Relaxed point defects in V8C7 (P4332)

Each is one defect in a periodic cell, named by the atoms that it adds and removes. Nearby atoms may have rearranged, and its site needn't be the most stable one. Unless it was free, the lattice is the bulk crystal's, which may come from another functional.

Br in place of one C atom (BrC27V32, net moment 2.6 μB), relaxed in r2SCAN:
60
Lattice="8.2999 0 0 0 8.2999 0 8.2999 8.2999 8.2999" pbc="T T T"
V 1.087 7.306 0.903
C 5.192 1.044 1.034
V 1.209 3.055 0.983
C 3.12 3.067 0.998
V 5.024 3.057 1.005
C 1.019 5.174 1.009
C 5.212 5.154 1.026
V 7.268 5.354 1.046
C 3.111 7.266 1.042
V 5.157 7.29 0.997
C 9.342 9.331 1.048
V 3.112 5.21 1.055
C 7.284 7.264 1.075
V 7.281 9.172 1.096
V 3.102 9.283 1.207
V 9.294 4.985 2.829
V 5.213 5.118 2.968
V 3.142 3.141 3.137
C 5.204 3.108 3.093
C 9.308 3.081 3.065
C 7.264 5.182 3.1
C 11.405 5.192 3.111
V 3.275 7.211 3.138
C 5.192 7.238 3.14
C 7.272 9.336 3.112
C 11.399 9.303 3.115
V 5.227 9.382 3.089
V 9.296 9.476 3.073
V 7.109 7.241 3.168
V 7.221 11.427 3.273
V 11.415 9.332 5.025
Br 9.342 5.283 5.096
V 6.84 5.227 5.186
V 11.843 5.193 5.152
C 7.279 7.268 5.186
C 11.419 7.279 5.197
V 7.272 9.323 5.169
C 9.364 9.37 5.204
C 13.471 9.352 5.225
V 9.394 11.204 5.221
V 13.449 11.297 5.225
C 11.43 11.414 5.194
C 7.254 11.457 5.189
V 13.47 7.41 5.26
V 9.389 7.55 5.393
V 7.254 11.463 7.106
V 7.242 7.242 7.238
V 11.429 11.573 7.216
C 11.429 13.49 7.222
C 9.375 7.314 7.297
C 13.479 7.285 7.271
V 9.174 9.395 7.324
V 13.659 9.373 7.322
C 15.563 9.381 7.312
C 9.342 11.411 7.268
C 13.492 11.401 7.278
C 15.553 13.484 7.265
V 11.462 15.405 7.252
V 13.534 13.453 7.382
V 9.289 13.458 7.475
